Relaxed crystal structures

SiBr2 (Pnma), relaxed in r2SCAN+D4:
{"group": "Pnma", "cell": {"a": 13.981, "b": 3.987, "c": 7.086}, "sites": [["Si", "4c", 0.0429, 0.25, 0.0294], ["Br", "4c", 0.0848, 0.25, 0.3307], ["Br", "4c", 0.1717, 0.25, 0.8464]]}

BiSeCl (Pnma), relaxed in r2SCAN+D4:
{"group": "Pnma", "cell": {"a": 13.95, "b": 4.104, "c": 6.528}, "sites": [["Bi", "4c", 0.1201, 0.25, 1.0021], ["Se", "4c", 0.9567, 0.25, 0.7491], ["Cl", "4c", 0.8015, 0.25, 0.2704]]}

BiSBr (Pnma), relaxed in r2SCAN+D4:
{"group": "Pnma", "cell": {"a": 14.927, "b": 4.1, "c": 6.104}, "sites": [["Bi", "4c", 0.1089, 0.25, 0.0222], ["S", "4c", 0.9719, 0.25, 0.7549], ["Br", "4c", 0.8121, 0.25, 0.2847]]}

BiSBr (Pnma), relaxed in r2SCAN+D4:
{"group": "Pnma", "cell": {"a": 11.076, "b": 4.114, "c": 7.769}, "sites": [["Bi", "4c", 0.1385, 0.25, 0.9051], ["S", "4c", 0.9005, 0.25, 0.8708], ["Br", "4c", 0.882, 0.25, 0.3801]]}

TeBr2 (Cmcm), relaxed in r2SCAN+D4:
{"group": "Cmcm", "cell": {"a": 3.954, "b": 14.039, "c": 7.223}, "sites": [["Te", "4c", 0, 0.0834, 0.25], ["Br", "4c", 0, 0.4447, 0.25], ["Br", "4c", 0, 0.7229, 0.25]]}

GeI2 (Pnma), relaxed in r2SCAN+D4:
{"group": "Pnma", "cell": {"a": 9.976, "b": 4.232, "c": 10.811}, "sites": [["Ge", "4c", 0.0707, 0.25, 0.1667], ["I", "4c", 0.3325, 0.25, 0.4535], ["I", "4c", 1.0133, 0.25, 0.6699]]}
